Relaxed structures: Im-3m Nb(110) on I4/mmm MoSi2(001)

12 cells of Nb(110) on 9 of MoSi2(001), with [3-3-1] along [120]; the film is strained by +0.7% and −0.7% in the plane and +0.1% along its normal. The learned potential PET-MAD placed the film on the substrate, for up to three pairs of terminations. DFT then relaxed up to 6 Å on each side of the interface, with the rest of the substrate held and the rest of the film rigid, and the same atoms of each slab alone.

The interface (Mo27Nb60Si54), relaxed in r2SCAN+rVV10:
141
Lattice="3.1979 6.3958 0 -12.7916 3.1979 0 0 0 34.56" pbc="T T F"
Si -4.794 1.596 6.571
Si -1.597 1.596 6.571
Si -11.19 4.794 6.571
Si -7.992 4.794 6.571
Si -4.794 4.794 6.571
Si -1.597 4.794 6.571
Si 1.601 4.794 6.571
Si -7.992 7.992 6.571
Si -4.794 7.992 6.571
Mo -9.594 3.196 7.811
Mo -6.396 3.196 7.811
Mo -3.198 3.196 7.811
Mo 0 3.196 7.811
Mo -9.594 6.394 7.811
Mo -6.396 6.394 7.811
Mo -3.198 6.394 7.811
Mo 0 6.394 7.811
Mo 3.198 6.394 7.811
Si -4.796 1.598 9.067
Si -1.599 1.598 9.067
Si -11.192 4.795 9.067
Si -7.994 4.795 9.067
Si -4.796 4.795 9.067
Si -1.599 4.795 9.067
Si 1.599 4.795 9.067
Si -7.994 7.993 9.067
Si -4.796 7.993 9.067
Si 0 0 10.371
Si -9.594 3.198 10.371
Si -6.396 3.198 10.371
Si -3.198 3.198 10.371
Si 0 3.198 10.371
Si -9.594 6.396 10.371
Si -6.396 6.396 10.371
Si -3.198 6.396 10.371
Si 0 6.396 10.371
Mo -4.797 1.599 11.642
Mo -1.599 1.599 11.642
Mo -11.193 4.797 11.642
Mo -7.995 4.797 11.642
Mo -4.797 4.797 11.642
Mo -1.599 4.797 11.642
Mo 1.599 4.797 11.642
Mo -7.995 7.995 11.642
Mo -4.797 7.995 11.642
Si -9.598 3.204 12.944
Si -6.394 3.202 12.909
Si -3.197 3.192 12.942
Si -6.398 6.396 12.882
Si -3.191 6.402 12.883
Si 0.01 3.193 12.964
Si -9.592 6.406 12.962
Si -0.003 6.388 12.955
Si 3.184 6.395 12.965
Si -4.801 4.772 14.194
Si -4.781 8.031 14.186
Si -4.767 1.61 14.263
Si -1.597 1.609 14.316
Si -1.601 4.747 14.271
Si -11.183 4.795 14.319
Si -8.019 4.808 14.259
Si 1.584 4.78 14.336
Si -8.002 8.033 14.266
Mo -6.384 6.428 15.375
Mo -3.192 6.382 15.375
Mo -6.393 3.211 15.492
Mo -9.516 3.192 15.611
Mo -9.568 6.383 15.648
Mo -0.029 6.394 15.557
Mo -9.577 9.572 15.625
Mo -3.276 3.227 15.664
Mo -0.032 3.195 15.708
Si -4.825 5.116 16.701
Si -4.758 7.734 16.684
Si -1.794 1.587 16.793
Si -11.141 4.702 16.793
Si -7.578 4.848 16.824
Si -1.673 4.983 16.769
Si -7.839 7.854 16.776
Si -5.276 1.579 16.88
Si 1.643 4.848 16.869
Nb -3.159 6.078 18.639
Nb -6.302 6.733 18.65
Nb -0.742 0.692 18.842
Nb -3.869 1.433 18.836
Nb -7.476 2.499 18.785
Nb -10.604 3.119 18.801
Nb -1.926 3.363 18.764
Nb -5.179 3.908 18.787
Nb 0.064 5.29 18.801
Nb -9.451 7.701 18.83
Nb 1.183 2.812 18.871
Nb -8.678 5.069 18.953
Nb -3.611 3.794 21.148
Nb -1.522 5.664 21.126
Nb -4.684 6.426 21.073
Nb -2.525 1.156 21.187
Nb -5.753 1.911 21.162
Nb -8.952 2.705 21.176
Nb -0.424 3.028 21.199
Nb -12.139 3.557 21.187
Nb -6.808 4.569 21.175
Nb 1.717 4.892 21.216
Nb -10.019 5.408 21.235
Nb -7.846 7.254 21.162
Nb -0.951 0.735 23.454
Nb -4.149 1.535 23.454
Nb -7.347 2.334 23.454
Nb 1.181 2.601 23.454
Nb -10.545 3.134 23.454
Nb -2.017 3.4 23.454
Nb -5.215 4.2 23.454
Nb -8.413 4.999 23.454
Nb 0.115 5.266 23.454
Nb -3.083 6.065 23.454
Nb -6.281 6.864 23.454
Nb -9.479 7.664 23.454
Nb -2.551 1.138 25.8
Nb -5.749 1.937 25.8
Nb -8.947 2.737 25.8
Nb -0.419 3.003 25.8
Nb -12.145 3.536 25.8
Nb -3.617 3.803 25.8
Nb -6.815 4.602 25.8
Nb 1.713 4.869 25.8
Nb -10.013 5.402 25.8
Nb -1.485 5.668 25.8
Nb -4.683 6.468 25.8
Nb -7.881 7.267 25.8
Nb -0.956 0.74 28.025
Nb -4.154 1.54 28.025
Nb -7.352 2.339 28.025
Nb 1.176 2.606 28.025
Nb -10.55 3.139 28.025
Nb -2.022 3.405 28.025
Nb -5.22 4.204 28.025
Nb -8.418 5.004 28.025
Nb 0.11 5.271 28.025
Nb -3.088 6.07 28.025
Nb -6.286 6.869 28.025
Nb -9.484 7.669 28.025

The strained slab of Im-3m Nb(110) alone (Nb60), relaxed in r2SCAN+rVV10:
60
Lattice="3.1979 6.3958 0 -12.7916 3.1979 0 0 0 22.4" pbc="T T F"
Nb -0.953 0.767 6.625
Nb -4.151 1.567 6.624
Nb -7.348 2.369 6.624
Nb 1.179 2.631 6.625
Nb -10.546 3.168 6.625
Nb -2.019 3.43 6.625
Nb -5.217 4.232 6.626
Nb -8.414 5.031 6.624
Nb 0.114 5.298 6.625
Nb -3.084 6.101 6.625
Nb -6.282 6.899 6.625
Nb -9.481 7.697 6.625
Nb -2.546 1.167 8.864
Nb -5.743 1.968 8.864
Nb -8.941 2.768 8.864
Nb -0.414 3.033 8.864
Nb -12.139 3.566 8.864
Nb -3.612 3.833 8.864
Nb -6.81 4.633 8.864
Nb 1.718 4.898 8.864
Nb -10.007 5.432 8.864
Nb -1.48 5.698 8.863
Nb -4.677 6.499 8.864
Nb -7.875 7.298 8.864
Nb -0.94 0.769 11.2
Nb -4.137 1.568 11.2
Nb -7.335 2.368 11.2
Nb 1.192 2.634 11.2
Nb -10.533 3.167 11.2
Nb -2.006 3.434 11.2
Nb -5.203 4.233 11.2
Nb -8.401 5.033 11.2
Nb 0.126 5.299 11.2
Nb -3.071 6.099 11.2
Nb -6.269 6.898 11.2
Nb -9.467 7.698 11.2
Nb -2.54 1.172 13.546
Nb -5.737 1.971 13.546
Nb -8.935 2.771 13.546
Nb -0.408 3.037 13.546
Nb -12.133 3.57 13.546
Nb -3.606 3.836 13.546
Nb -6.803 4.636 13.546
Nb 1.724 4.902 13.546
Nb -10.001 5.435 13.546
Nb -1.474 5.702 13.546
Nb -4.671 6.501 13.546
Nb -7.869 7.301 13.546
Nb -0.944 0.774 15.771
Nb -4.142 1.573 15.771
Nb -7.34 2.373 15.771
Nb 1.188 2.639 15.771
Nb -10.538 3.172 15.771
Nb -2.01 3.439 15.771
Nb -5.208 4.238 15.771
Nb -8.406 5.038 15.771
Nb 0.122 5.304 15.771
Nb -3.076 6.104 15.771
Nb -6.274 6.903 15.771
Nb -9.472 7.703 15.771
